Relaxed structures from a DFT study of an adlayer of NH on Al/Co-terminated CoAl(110)

They can include metastable forms and reference structures, such as a clean host or a free molecule. Learned potentials proposed many of the starting structures, and made any amorphous part.

A slab (Al32Co32HN), relaxed in rev-vdW-DF2 with the first 32 atoms held:
66
Lattice="9.8332 0 0 -3.2777 9.2708 0 0 0 22.5" pbc="T T F"
Al 0 0 6
Co 2.458 0 6
Al 4.917 0 6
Co 7.375 0 6
Co -0.819 2.318 6
Al 1.639 2.318 6
Co 4.097 2.318 6
Al 6.555 2.318 6
Al -1.639 4.635 6
Co 0.819 4.635 6
Al 3.278 4.635 6
Co 5.736 4.635 6
Co -2.458 6.953 6
Al 0 6.953 6
Co 2.458 6.953 6
Al 4.917 6.953 6
Co 0.819 1.159 8.007
Al 3.278 1.159 8.007
Co 5.736 1.159 8.007
Al 8.194 1.159 8.007
Al 0 3.477 8.007
Co 2.458 3.477 8.007
Al 4.917 3.477 8.007
Co 7.375 3.477 8.007
Co -0.819 5.794 8.007
Al 1.639 5.794 8.007
Co 4.097 5.794 8.007
Al 6.555 5.794 8.007
Al -1.639 8.112 8.007
Co 0.819 8.112 8.007
Al 3.278 8.112 8.007
Co 5.736 8.112 8.007
Al 4.902 0.001 10.032
Co 7.341 0.024 10.024
Co -0.82 2.318 10.003
Al 1.644 2.305 10.032
Co 4.097 2.318 9.971
Al 6.549 2.331 10.032
Al -1.622 4.642 10.004
Co 0.852 4.612 10.024
Al 3.292 4.635 10.032
Co 5.746 4.65 9.992
Al -0.001 6.935 10.004
Co -2.459 6.953 10
Co 2.458 6.953 10.003
Al 4.917 6.971 10.004
Co -0.83 9.256 9.992
Al 6.538 9.264 10.004
Co 0.76 1.113 11.925
Co 7.434 3.522 11.925
Co -0.793 5.775 11.939
Co 4.12 5.866 11.925
Co 0.796 8.041 11.925
Co 5.709 8.131 11.94
Co 5.669 1.206 11.978
Co 2.525 3.429 11.979
Al 3.169 1.005 12.109
Al 8.153 1.177 12.145
Al 0.042 3.459 12.144
Al 5.026 3.631 12.109
Al 1.669 5.761 12.144
Al 3.247 8.145 12.145
Al 6.585 5.836 12.16
Al -1.668 8.07 12.16
N 4.093 2.32 13.071
H 4.092 2.321 14.097

A slab (Al32Co32HN), relaxed in rev-vdW-DF2 with the first 32 atoms held:
66
Lattice="9.8332 0 0 -3.2777 9.2708 0 0 0 22.5" pbc="T T F"
Al 0 0 6
Co 2.458 0 6
Al 4.917 0 6
Co 7.375 0 6
Co -0.819 2.318 6
Al 1.639 2.318 6
Co 4.097 2.318 6
Al 6.555 2.318 6
Al -1.639 4.635 6
Co 0.819 4.635 6
Al 3.278 4.635 6
Co 5.736 4.635 6
Co -2.458 6.953 6
Al 0 6.953 6
Co 2.458 6.953 6
Al 4.917 6.953 6
Co 0.819 1.159 8.007
Al 3.278 1.159 8.007
Co 5.736 1.159 8.007
Al 8.194 1.159 8.007
Al 0 3.477 8.007
Co 2.458 3.477 8.007
Al 4.917 3.477 8.007
Co 7.375 3.477 8.007
Co -0.819 5.794 8.007
Al 1.639 5.794 8.007
Co 4.097 5.794 8.007
Al 6.555 5.794 8.007
Al -1.639 8.112 8.007
Co 0.819 8.112 8.007
Al 3.278 8.112 8.007
Co 5.736 8.112 8.007
Co 7.369 0.01 9.999
Al 1.653 2.307 10.017
Co 4.11 2.315 9.998
Al 6.564 2.33 10.031
Co 9.012 2.31 10
Al -1.63 4.629 10.007
Co 0.826 4.638 10
Al 3.283 4.633 9.991
Co 5.753 4.654 10.028
Al -0.01 6.941 10.032
Co 7.363 6.931 10.028
Co 2.446 6.955 9.999
Al 4.9 6.965 10.02
Al -3.273 9.266 9.99
Co -0.813 9.259 9.998
Al 1.641 9.269 10.019
Co 0.832 1.098 11.928
Co 5.75 1.16 11.947
Co 2.519 3.484 11.929
Co 4.04 5.76 11.92
Co 0.824 8.098 11.946
Co 5.75 8.178 11.92
Co 7.514 3.511 12.018
Co -0.806 5.649 12.017
Al 3.284 1.154 12.127
Al 0.127 3.385 12.095
Al 4.958 3.475 12.123
Al -1.623 8.072 12.122
Al 3.295 8.1 12.125
Al 8.203 1.179 12.159
Al 1.622 5.778 12.157
Al 6.385 5.915 12.23
N 7.666 5.008 13.204
H 7.839 4.886 14.204

A slab (Al32Co32H4N4), relaxed in rev-vdW-DF2 with the first 32 atoms held:
72
Lattice="9.8332 0 0 -3.2777 9.2708 0 0 0 22.5" pbc="T T F"
Al 0 0 6
Co 2.458 0 6
Al 4.917 0 6
Co 7.375 0 6
Co -0.819 2.318 6
Al 1.639 2.318 6
Co 4.097 2.318 6
Al 6.555 2.318 6
Al -1.639 4.635 6
Co 0.819 4.635 6
Al 3.278 4.635 6
Co 5.736 4.635 6
Co -2.458 6.953 6
Al 0 6.953 6
Co 2.458 6.953 6
Al 4.917 6.953 6
Co 0.819 1.159 8.007
Al 3.278 1.159 8.007
Co 5.736 1.159 8.007
Al 8.194 1.159 8.007
Al 0 3.477 8.007
Co 2.458 3.477 8.007
Al 4.917 3.477 8.007
Co 7.375 3.477 8.007
Co -0.819 5.794 8.007
Al 1.639 5.794 8.007
Co 4.097 5.794 8.007
Al 6.555 5.794 8.007
Al -1.639 8.112 8.007
Co 0.819 8.112 8.007
Al 3.278 8.112 8.007
Co 5.736 8.112 8.007
Al 1.659 9.257 9.943
Al 0.024 0.015 9.991
Co 2.479 0.006 9.99
Co -0.817 2.325 10.044
Al 1.656 2.305 10.016
Co 4.099 2.296 9.99
Al 6.559 2.329 10.028
Co 0.813 4.63 10.044
Al 3.271 4.608 9.991
Al 8.188 4.64 9.974
Co 5.721 4.651 10.025
Al -0.01 6.946 10.028
Al 4.909 6.959 10.026
Co 7.355 6.962 10.025
Co 2.471 6.923 10.051
Co 4.13 9.269 10.051
Co 5.684 1.028 11.907
Co 0.925 8.204 11.907
Co 0.895 1.047 11.972
Co 2.589 3.443 11.972
Co 7.389 3.692 11.991
Co -1.017 5.71 11.99
Al 0.213 3.326 12.122
Al 5.038 3.329 12.089
Co 3.957 5.436 12.093
Al 6.353 5.937 12.1
Al -1.46 8.047 12.089
Al 3.363 8.052 12.119
Co 6.026 8.363 12.092
Al 3.276 1.16 12.163
Al 7.997 1.326 12.165
Al 1.416 5.924 12.165
N 4.819 7.022 12.957
N 9.348 0.647 13.217
N -1.002 4.186 13.176
N 2.506 4.877 13.216
H 4.811 7.027 13.985
H 9.525 0.599 14.222
H -1.163 4.3 14.177
H 2.609 4.725 14.222

A slab (Al32Co32H4N4), relaxed in rev-vdW-DF2 with the first 32 atoms held:
72
Lattice="9.8332 0 0 -3.2777 9.2708 0 0 0 22.5" pbc="T T F"
Al 0 0 6
Co 2.458 0 6
Al 4.917 0 6
Co 7.375 0 6
Co -0.819 2.318 6
Al 1.639 2.318 6
Co 4.097 2.318 6
Al 6.555 2.318 6
Al -1.639 4.635 6
Co 0.819 4.635 6
Al 3.278 4.635 6
Co 5.736 4.635 6
Co -2.458 6.953 6
Al 0 6.953 6
Co 2.458 6.953 6
Al 4.917 6.953 6
Co 0.819 1.159 8.007
Al 3.278 1.159 8.007
Co 5.736 1.159 8.007
Al 8.194 1.159 8.007
Al 0 3.477 8.007
Co 2.458 3.477 8.007
Al 4.917 3.477 8.007
Co 7.375 3.477 8.007
Co -0.819 5.794 8.007
Al 1.639 5.794 8.007
Co 4.097 5.794 8.007
Al 6.555 5.794 8.007
Al -1.639 8.112 8.007
Co 0.819 8.112 8.007
Al 3.278 8.112 8.007
Co 5.736 8.112 8.007
Al 0 0 9.976
Co 2.457 0.001 10.044
Al 4.915 0.002 9.976
Co 7.374 0.001 10.002
Co -0.821 2.318 10.002
Al 1.629 2.325 10.036
Co 4.096 2.318 10.044
Al 6.562 2.313 10.036
Co 0.818 4.636 10.002
Al 3.278 4.635 9.976
Co 5.735 4.636 10.044
Al 8.192 4.637 9.976
Al 0.007 6.948 10.036
Co 2.457 6.954 10.002
Al 4.907 6.96 10.036
Co 7.374 6.954 10.044
Co 5.694 0.969 11.993
Co 0.65 1.06 11.993
Co 7.54 3.579 11.992
Co 2.496 3.669 11.992
Co -0.861 5.605 11.993
Co 3.928 5.695 11.993
Co 0.984 8.214 11.992
Co 5.773 8.304 11.992
Al 3.054 1.317 12.115
Al 8.065 1.25 12.097
Al 5.136 3.321 12.115
Al 0.125 3.388 12.097
Al 1.51 5.886 12.097
Al 6.332 5.952 12.115
Al -1.419 7.957 12.116
Al 3.403 8.024 12.097
N 4.267 0.458 13.185
N 3.923 4.179 13.185
N 7.545 5.094 13.185
N -2.633 8.815 13.185
H 4.409 0.36 14.191
H 3.781 4.279 14.191
H 7.686 4.994 14.191
H -2.775 8.914 14.191

A slab (Al32Co32H4N4), relaxed in rev-vdW-DF2 with the first 32 atoms held:
72
Lattice="9.8332 0 0 -3.2777 9.2708 0 0 0 22.5" pbc="T T F"
Al 0 0 6
Co 2.458 0 6
Al 4.917 0 6
Co 7.375 0 6
Co -0.819 2.318 6
Al 1.639 2.318 6
Co 4.097 2.318 6
Al 6.555 2.318 6
Al -1.639 4.635 6
Co 0.819 4.635 6
Al 3.278 4.635 6
Co 5.736 4.635 6
Co -2.458 6.953 6
Al 0 6.953 6
Co 2.458 6.953 6
Al 4.917 6.953 6
Co 0.819 1.159 8.007
Al 3.278 1.159 8.007
Co 5.736 1.159 8.007
Al 8.194 1.159 8.007
Al 0 3.477 8.007
Co 2.458 3.477 8.007
Al 4.917 3.477 8.007
Co 7.375 3.477 8.007
Co -0.819 5.794 8.007
Al 1.639 5.794 8.007
Co 4.097 5.794 8.007
Al 6.555 5.794 8.007
Al -1.639 8.112 8.007
Co 0.819 8.112 8.007
Al 3.278 8.112 8.007
Co 5.736 8.112 8.007
Al 0 -0.001 9.981
Al 4.922 0.002 10.026
Co 7.356 0.037 10.013
Co -0.82 2.318 10.002
Al 1.649 2.271 10.027
Co 4.097 2.318 9.969
Al 6.545 2.364 10.027
Al -1.639 4.636 9.981
Co 0.839 4.598 10.013
Al 3.272 4.634 10.026
Co 5.715 4.7 10.036
Al 0.019 6.904 10.023
Co 2.458 6.953 9.957
Al 4.897 7.002 10.023
Co -0.799 9.206 10.036
Co -2.458 6.953 10.055
Co 0.707 1.04 11.989
Co 5.675 1.269 11.963
Co 2.518 3.366 11.964
Co 7.487 3.596 11.989
Co -0.825 5.599 11.989
Co 3.982 5.901 11.959
Co 0.934 8.005 11.958
Co 5.742 8.308 11.989
Al 3.213 0.984 12.078
Al 8.101 1.303 12.114
Al 0.093 3.333 12.115
Al 4.98 3.651 12.078
Al 1.542 5.573 12.124
Al 3.375 8.333 12.124
Al 6.346 5.979 12.161
Al -1.429 7.927 12.161
N 2.457 6.954 13.018
N 4.099 2.316 13.067
N 7.603 5.118 13.185
N -2.686 8.789 13.186
H 2.456 6.955 14.044
H 4.1 2.316 14.092
H 7.771 5.001 14.186
H -2.854 8.905 14.186

A slab (Al32Co32H4N4), relaxed in rev-vdW-DF2 with the first 32 atoms held:
72
Lattice="9.8332 0 0 -3.2777 9.2708 0 0 0 22.5" pbc="T T F"
Al 0 0 6
Co 2.458 0 6
Al 4.917 0 6
Co 7.375 0 6
Co -0.819 2.318 6
Al 1.639 2.318 6
Co 4.097 2.318 6
Al 6.555 2.318 6
Al -1.639 4.635 6
Co 0.819 4.635 6
Al 3.278 4.635 6
Co 5.736 4.635 6
Co -2.458 6.953 6
Al 0 6.953 6
Co 2.458 6.953 6
Al 4.917 6.953 6
Co 0.819 1.159 8.007
Al 3.278 1.159 8.007
Co 5.736 1.159 8.007
Al 8.194 1.159 8.007
Al 0 3.477 8.007
Co 2.458 3.477 8.007
Al 4.917 3.477 8.007
Co 7.375 3.477 8.007
Co -0.819 5.794 8.007
Al 1.639 5.794 8.007
Co 4.097 5.794 8.007
Al 6.555 5.794 8.007
Al -1.639 8.112 8.007
Co 0.819 8.112 8.007
Al 3.278 8.112 8.007
Co 5.736 8.112 8.007
Co 2.451 0.028 9.991
Al 4.901 0.011 10.018
Co 7.387 0.015 10.022
Al 1.612 2.337 9.952
Co 4.069 2.316 9.991
Al 6.521 2.304 9.993
Co 8.977 2.327 10.05
Al -1.631 4.63 10.021
Al 3.277 4.646 10.024
Co 5.77 4.64 10.048
Co 0.799 4.667 10.049
Co 2.448 6.937 10.023
Co 7.382 6.92 10.048
Al 0.001 6.99 9.994
Al 4.913 6.955 9.97
Al 6.545 9.268 10.024
Co 0.829 1.292 11.91
Co 2.337 3.424 11.91
Co 5.634 1.257 11.997
Co 4.153 5.975 11.991
Co 5.583 7.997 11.991
Co 0.693 8.176 11.998
Al 3.136 8.212 12.04
Co 7.06 3.23 12.081
Al -0.095 3.545 12.118
Al 4.715 3.561 12.062
Co -0.693 6.174 12.082
Al -1.787 8.274 12.062
Al 8.335 1.012 12.215
Al 3.243 1.183 12.166
Al 6.799 5.622 12.157
Al 1.824 5.711 12.216
N -1.541 4.566 12.965
N 6.985 1.744 13.246
N 5.565 6.494 13.189
N 0.683 6.739 13.247
H -1.534 4.561 13.994
H 5.391 6.615 14.187
H 6.81 1.815 14.251
H 0.556 6.88 14.252

A slab (Al32Co32H6N6), relaxed in rev-vdW-DF2 with the first 32 atoms held:
76
Lattice="9.8332 0 0 -3.2777 9.2708 0 0 0 22.5" pbc="T T F"
Al 0 0 6
Co 2.458 0 6
Al 4.917 0 6
Co 7.375 0 6
Co -0.819 2.318 6
Al 1.639 2.318 6
Co 4.097 2.318 6
Al 6.555 2.318 6
Al -1.639 4.635 6
Co 0.819 4.635 6
Al 3.278 4.635 6
Co 5.736 4.635 6
Co -2.458 6.953 6
Al 0 6.953 6
Co 2.458 6.953 6
Al 4.917 6.953 6
Co 0.819 1.159 8.007
Al 3.278 1.159 8.007
Co 5.736 1.159 8.007
Al 8.194 1.159 8.007
Al 0 3.477 8.007
Co 2.458 3.477 8.007
Al 4.917 3.477 8.007
Co 7.375 3.477 8.007
Co -0.819 5.794 8.007
Al 1.639 5.794 8.007
Co 4.097 5.794 8.007
Al 6.555 5.794 8.007
Al -1.639 8.112 8.007
Co 0.819 8.112 8.007
Al 3.278 8.112 8.007
Co 5.736 8.112 8.007
Al 0.032 0.001 9.98
Co 2.503 0.002 10.031
Co 7.421 0.003 10.036
Co -0.815 2.316 10.026
Al 1.643 2.309 10.011
Co 4.079 2.292 10.001
Al 6.558 2.318 10.017
Al 3.267 4.616 9.974
Co 5.716 4.641 10.011
Al 8.184 4.624 9.985
Co -2.445 6.949 10.047
Al 0.007 6.95 10.002
Al 4.934 6.947 10.002
Al 1.673 9.265 9.978
Co 0.796 4.644 10.057
Co 2.461 6.931 10.076
Co 2.566 3.505 11.946
Co 0.882 1.002 11.953
Co 5.795 1.018 11.959
Al 5.015 3.334 12.044
Co 7.342 3.602 11.97
Al 3.527 8.008 12.048
Al 8.07 1.308 12.142
Al 0.205 3.306 12.104
Co 3.936 5.441 12.093
Co -1.14 5.563 12.091
Al 1.381 5.943 12.129
Al 6.332 5.885 12.088
Al -1.407 8.011 12.058
Co 1.196 8.325 12.094
Co 6.089 8.316 12.095
Al 3.17 1.272 12.181
N -0.029 6.999 12.99
N 4.885 6.972 12.982
N 9.36 0.589 13.229
N -1.082 4.013 13.204
N 2.461 4.925 13.211
N 4.476 0.552 13.256
H -0.027 6.997 14.017
H 4.867 6.986 14.009
H 9.548 0.551 14.232
H -1.248 4.049 14.212
H 2.56 4.755 14.213
H 4.668 0.503 14.258

A slab (Al32Co32H6N6), relaxed in rev-vdW-DF2 with the first 32 atoms held:
76
Lattice="9.8332 0 0 -3.2777 9.2708 0 0 0 22.5" pbc="T T F"
Al 0 0 6
Co 2.458 0 6
Al 4.917 0 6
Co 7.375 0 6
Co -0.819 2.318 6
Al 1.639 2.318 6
Co 4.097 2.318 6
Al 6.555 2.318 6
Al -1.639 4.635 6
Co 0.819 4.635 6
Al 3.278 4.635 6
Co 5.736 4.635 6
Co -2.458 6.953 6
Al 0 6.953 6
Co 2.458 6.953 6
Al 4.917 6.953 6
Co 0.819 1.159 8.007
Al 3.278 1.159 8.007
Co 5.736 1.159 8.007
Al 8.194 1.159 8.007
Al 0 3.477 8.007
Co 2.458 3.477 8.007
Al 4.917 3.477 8.007
Co 7.375 3.477 8.007
Co -0.819 5.794 8.007
Al 1.639 5.794 8.007
Co 4.097 5.794 8.007
Al 6.555 5.794 8.007
Al -1.639 8.112 8.007
Co 0.819 8.112 8.007
Al 3.278 8.112 8.007
Co 5.736 8.112 8.007
Co 2.469 0.031 10.004
Al 4.91 0.009 10.015
Co 7.386 0.031 10.004
Al 9.826 0.009 10.015
Al 1.596 2.328 9.983
Co 4.045 2.322 10.034
Al 6.513 2.328 9.983
Co 8.961 2.322 10.034
Al 3.253 4.643 10.004
Al 8.17 4.643 10.004
Co 2.464 6.928 10.034
Co 7.38 6.928 10.034
Al 0 6.979 9.977
Al 4.916 6.979 9.977
Co 0.806 4.657 10.072
Co 5.722 4.657 10.072
Co 0.734 1.308 11.969
Co 5.651 1.308 11.969
Al -0.252 3.583 12.043
Al 4.665 3.583 12.043
Co 0.712 8.089 11.97
Co 5.628 8.089 11.97
Al -1.775 8.264 12.021
Al 3.141 8.264 12.021
Co 2.077 3.279 12.095
Co 6.993 3.279 12.095
Co -0.683 6.162 12.081
Co 4.234 6.162 12.081
Al 3.36 1.049 12.187
Al 8.277 1.049 12.187
Al 1.874 5.671 12.155
Al 6.791 5.671 12.155
N -1.598 4.602 12.988
N 3.318 4.602 12.988
N 0.744 6.65 13.228
N 5.661 6.65 13.228
N 2.059 1.785 13.26
N 6.976 1.785 13.26
H -1.574 4.59 14.015
H 3.343 4.59 14.015
H 0.628 6.797 14.234
H 5.545 6.797 14.234
H 1.874 1.841 14.263
H 6.791 1.841 14.263

A slab (Al32Co32H6N6), relaxed in rev-vdW-DF2 with the first 32 atoms held:
76
Lattice="9.8332 0 0 -3.2777 9.2708 0 0 0 22.5" pbc="T T F"
Al 0 0 6
Co 2.458 0 6
Al 4.917 0 6
Co 7.375 0 6
Co -0.819 2.318 6
Al 1.639 2.318 6
Co 4.097 2.318 6
Al 6.555 2.318 6
Al -1.639 4.635 6
Co 0.819 4.635 6
Al 3.278 4.635 6
Co 5.736 4.635 6
Co -2.458 6.953 6
Al 0 6.953 6
Co 2.458 6.953 6
Al 4.917 6.953 6
Co 0.819 1.159 8.007
Al 3.278 1.159 8.007
Co 5.736 1.159 8.007
Al 8.194 1.159 8.007
Al 0 3.477 8.007
Co 2.458 3.477 8.007
Al 4.917 3.477 8.007
Co 7.375 3.477 8.007
Co -0.819 5.794 8.007
Al 1.639 5.794 8.007
Co 4.097 5.794 8.007
Al 6.555 5.794 8.007
Al -1.639 8.112 8.007
Co 0.819 8.112 8.007
Al 3.278 8.112 8.007
Co 5.736 8.112 8.007
Al 4.93 0.014 9.98
Co 7.392 0.014 9.986
Al 1.625 2.316 10.028
Al 6.545 2.325 10.004
Co 9.007 2.297 9.986
Co 0.806 4.624 9.987
Al 8.185 4.619 9.98
Al 3.256 4.651 10.008
Al 0.024 6.936 10.036
Co 2.464 6.97 9.986
Al 4.913 6.967 10.028
Al -3.257 9.257 9.955
Co 4.066 2.344 10.065
Co 5.7 4.656 10.065
Co -2.432 6.924 10.073
Co -0.783 9.255 10.073
Co 0.693 1.01 11.961
Co 5.729 1.074 11.96
Co 7.453 3.512 11.96
Co 2.422 3.616 12.027
Co -0.866 5.562 12.018
Co 3.953 5.781 12.027
Al 1.519 5.878 12.038
Co 1.023 8.232 12.018
Co 5.834 8.281 11.961
Al 8.096 1.228 12.118
Al 3.079 1.298 12.126
Al 0 3.24 12.071
Al 5.07 3.368 12.117
Al 6.357 5.935 12.126
Al -1.378 7.927 12.127
Al 3.501 8.191 12.071
N 0.745 4.569 13.124
N 2.5 7.043 13.123
N 4.343 0.511 13.182
N 3.865 4.219 13.184
N 7.519 5.005 13.182
N -2.602 8.792 13.181
H 0.746 4.586 14.149
H 2.485 7.036 14.148
H 4.537 0.395 14.178
H 3.67 4.356 14.177
H 7.693 4.862 14.178
H -2.759 8.903 14.184

A slab (Al32Co32H6N6), relaxed in rev-vdW-DF2 with the first 32 atoms held:
76
Lattice="9.8332 0 0 -3.2777 9.2708 0 0 0 22.5" pbc="T T F"
Al 0 0 6
Co 2.458 0 6
Al 4.917 0 6
Co 7.375 0 6
Co -0.819 2.318 6
Al 1.639 2.318 6
Co 4.097 2.318 6
Al 6.555 2.318 6
Al -1.639 4.635 6
Co 0.819 4.635 6
Al 3.278 4.635 6
Co 5.736 4.635 6
Co -2.458 6.953 6
Al 0 6.953 6
Co 2.458 6.953 6
Al 4.917 6.953 6
Co 0.819 1.159 8.007
Al 3.278 1.159 8.007
Co 5.736 1.159 8.007
Al 8.194 1.159 8.007
Al 0 3.477 8.007
Co 2.458 3.477 8.007
Al 4.917 3.477 8.007
Co 7.375 3.477 8.007
Co -0.819 5.794 8.007
Al 1.639 5.794 8.007
Co 4.097 5.794 8.007
Al 6.555 5.794 8.007
Al -1.639 8.112 8.007
Co 0.819 8.112 8.007
Al 3.278 8.112 8.007
Co 5.736 8.112 8.007
Al 0.013 0.001 9.964
Al 4.935 0.007 9.981
Co 7.394 0.001 9.991
Co -0.815 2.336 10.035
Al 1.625 2.313 10.017
Co 4.058 2.307 10.007
Al 6.542 2.319 10.022
Al 3.272 4.639 9.976
Co 5.72 4.636 9.984
Al 8.168 4.621 9.983
Co -2.411 6.965 10.039
Al 0.014 6.951 10.001
Al 4.931 6.955 10.041
Co 0.794 4.647 10.058
Co 2.448 6.933 10.073
Co -0.795 9.256 10.068
Co 2.541 3.58 11.942
Co 0.686 1.036 11.973
Co 5.775 1.047 11.96
Co 7.321 3.563 12.011
Co -1.046 5.564 12.037
Co 4.055 5.652 12.04
Al 6.467 5.928 12.047
Co 5.816 8.3 11.988
Al 8.102 1.248 12.076
Al 4.927 3.308 12.06
Al 1.462 5.95 12.121
Al -1.4 7.951 12.12
Al 3.465 8.057 12.068
Co 1.12 8.362 12.085
Al 3.086 1.315 12.154
Al 0.152 3.313 12.154
N 0.032 6.95 12.99
N 5.622 4.668 13.142
N 4.405 0.606 13.231
N -1.123 4.095 13.226
N 2.614 5.018 13.195
N -2.595 8.828 13.195
H 0.025 6.925 14.017
H 4.579 0.545 14.237
H -1.312 4.178 14.228
H 5.608 4.674 14.167
H 2.805 4.876 14.187
H -2.747 8.966 14.194

A slab (Al32Co32H8N8), relaxed in rev-vdW-DF2 with the first 32 atoms held:
80
Lattice="9.8332 0 0 -3.2777 9.2708 0 0 0 22.5" pbc="T T F"
Al 0 0 6
Co 2.458 0 6
Al 4.917 0 6
Co 7.375 0 6
Co -0.819 2.318 6
Al 1.639 2.318 6
Co 4.097 2.318 6
Al 6.555 2.318 6
Al -1.639 4.635 6
Co 0.819 4.635 6
Al 3.278 4.635 6
Co 5.736 4.635 6
Co -2.458 6.953 6
Al 0 6.953 6
Co 2.458 6.953 6
Al 4.917 6.953 6
Co 0.819 1.159 8.007
Al 3.278 1.159 8.007
Co 5.736 1.159 8.007
Al 8.194 1.159 8.007
Al 0 3.477 8.007
Co 2.458 3.477 8.007
Al 4.917 3.477 8.007
Co 7.375 3.477 8.007
Co -0.819 5.794 8.007
Al 1.639 5.794 8.007
Co 4.097 5.794 8.007
Al 6.555 5.794 8.007
Al -1.639 8.112 8.007
Co 0.819 8.112 8.007
Al 3.278 8.112 8.007
Co 5.736 8.112 8.007
Co 2.448 0.025 10.046
Al 4.891 0.018 10.007
Co 7.365 0.024 10.046
Al 9.808 0.018 10.007
Al 1.616 2.334 9.964
Co 4.071 2.319 10.047
Al 6.532 2.334 9.964
Co 8.987 2.319 10.047
Co 0.809 4.66 10.047
Al 3.252 4.653 10.007
Co 5.725 4.66 10.047
Al 8.169 4.653 10.007
Al -0.023 6.969 9.964
Co 2.432 6.955 10.047
Al 4.893 6.969 9.964
Co 7.348 6.955 10.047
Co 0.854 1.484 12.038
Co 5.77 1.484 12.038
Co 2.163 3.336 12.039
Co 7.08 3.336 12.039
Al -0.208 3.624 12.028
Al 4.709 3.623 12.028
Co -0.785 6.119 12.039
Co 4.131 6.119 12.039
Co 0.524 7.971 12.038
Co 5.441 7.971 12.039
Al -1.847 8.259 12.028
Al 3.07 8.258 12.028
Al 3.467 1.025 12.145
Al 8.384 1.025 12.145
Al 1.828 5.66 12.146
Al 6.745 5.66 12.146
N -1.587 4.598 12.983
N 3.33 4.598 12.983
N -3.225 9.233 12.983
N 1.691 9.233 12.983
N 2.268 1.873 13.242
N 7.185 1.872 13.242
N 0.629 6.509 13.242
N 5.546 6.508 13.242
H -1.565 4.583 14.009
H 3.352 4.583 14.01
H -3.204 9.218 14.009
H 1.712 9.219 14.009
H 2.113 1.982 14.248
H 7.031 1.98 14.248
H 0.475 6.617 14.248
H 5.391 6.617 14.248

A slab (Al32Co32H8N8), relaxed in rev-vdW-DF2 with the first 32 atoms held:
80
Lattice="9.8332 0 0 -3.2777 9.2708 0 0 0 22.5" pbc="T T F"
Al 0 0 6
Co 2.458 0 6
Al 4.917 0 6
Co 7.375 0 6
Co -0.819 2.318 6
Al 1.639 2.318 6
Co 4.097 2.318 6
Al 6.555 2.318 6
Al -1.639 4.635 6
Co 0.819 4.635 6
Al 3.278 4.635 6
Co 5.736 4.635 6
Co -2.458 6.953 6
Al 0 6.953 6
Co 2.458 6.953 6
Al 4.917 6.953 6
Co 0.819 1.159 8.007
Al 3.278 1.159 8.007
Co 5.736 1.159 8.007
Al 8.194 1.159 8.007
Al 0 3.477 8.007
Co 2.458 3.477 8.007
Al 4.917 3.477 8.007
Co 7.375 3.477 8.007
Co -0.819 5.794 8.007
Al 1.639 5.794 8.007
Co 4.097 5.794 8.007
Al 6.555 5.794 8.007
Al -1.639 8.112 8.007
Co 0.819 8.112 8.007
Al 3.278 8.112 8.007
Co 5.736 8.112 8.007
Co 7.373 0.001 10.022
Al 9.826 0.006 10.004
Co -0.821 2.319 10.022
Al 1.641 2.316 9.964
Al 6.551 2.321 9.964
Al -1.634 4.632 10.004
Co 0.818 4.636 10.021
Al 3.27 4.641 10.004
Al -0.004 6.956 9.964
Co 2.457 6.954 10.021
Al 4.919 6.951 9.964
Al 1.643 9.268 10.004
Co 2.457 0.001 10.081
Co 4.096 2.319 10.081
Co 5.735 4.636 10.081
Co -2.46 6.955 10.081
Co 5.973 1.333 12.038
Co 0.899 1.444 12.037
Co 7.289 3.196 12.037
Co 2.217 3.307 12.036
Co -0.582 5.968 12.037
Co 4.177 6.08 12.037
Co 0.734 7.832 12.036
Co 5.496 7.942 12.036
Al 3.513 0.993 12.1
Al 8.354 1.046 12.057
Al -0.165 3.594 12.057
Al 4.676 3.648 12.101
Al 6.792 5.627 12.102
Al 1.799 5.682 12.056
Al 3.113 8.229 12.057
Al -1.88 8.283 12.102
N 9.788 0.033 12.991
N -1.598 4.607 12.991
N 3.232 4.668 12.989
N 1.678 9.243 12.99
N 2.331 1.829 13.229
N 5.857 2.812 13.23
N 5.609 6.464 13.229
N -0.697 7.447 13.229
H -0.001 0.001 14.016
H 4.909 0.005 14.015
H 3.276 4.636 14.015
H 8.19 4.639 14.016
H 2.192 1.936 14.237
H 6 2.712 14.239
H 5.462 6.561 14.238
H -0.554 7.346 14.238
